Relaxed crystal structures

InTeCl (Pnnm), relaxed in HSE06+D3:
{"group": "Pnnm", "cell": {"a": 6.062, "b": 14.035, "c": 4.319}, "sites": [["In", "4g", -0.0387, 0.1852, 0], ["Te", "4g", 0.1869, 0.3584, 0], ["Cl", "4g", 0.2512, 0.0702, 0]]}

InTeCl (P3m1), relaxed in HSE06+D3:
{"group": "P3m1", "cell": {"a": 4.31, "c": 6.377}, "sites": [["In", "1a", 0, 0, 0.173], ["Te", "1b", "1/3", "2/3", -0.0267], ["Cl", "1a", 0, 0, 0.5397]]}

InTeCl (Pmn21), relaxed in HSE06+D3:
{"group": "Pmn2_1", "cell": {"a": 4.266, "b": 6.544, "c": 7.033}, "sites": [["In", "2a", 0, 0.054, 0], ["Te", "2a", 0, 0.1884, 0.3746], ["Cl", "2a", 0, 0.3681, -0.1723]]}

GaTeCl (P3m1), relaxed in HSE06+D3:
{"group": "P3m1", "cell": {"a": 4.059, "c": 6.277}, "sites": [["Ga", "1a", 0, 0, 0.189], ["Te", "1b", "1/3", "2/3", -0.0011], ["Cl", "1a", 0, 0, 0.5305]]}

GaSeCl (P63mc), relaxed in HSE06+D3:
{"group": "P6_3mc", "cell": {"a": 3.773, "c": 12.254}, "sites": [["Ga", "2b", "1/3", "2/3", 0.0874], ["Se", "2a", 0, 0, -0.0009], ["Cl", "2b", "1/3", "2/3", 0.261]]}

GaSeCl (P3m1), relaxed in r2SCAN:
{"group": "P3m1", "cell": {"a": 3.805, "c": 6.432}, "sites": [["Ga", "1a", 0, 0, 0.168], ["Se", "1b", "1/3", "2/3", -0.0003], ["Cl", "1a", 0, 0, 0.4992]]}

GaSeCl (Pca21), relaxed in HSE06+D3:
{"group": "Pca2_1", "cell": {"a": 6.525, "b": 7.414, "c": 6.234}, "sites": [["Ga", "4a", 0.0825, 0.1267, 0], ["Se", "4a", 0.0635, 0.1579, 0.3886], ["Cl", "4a", -0.0762, 0.3579, -0.1257]]}
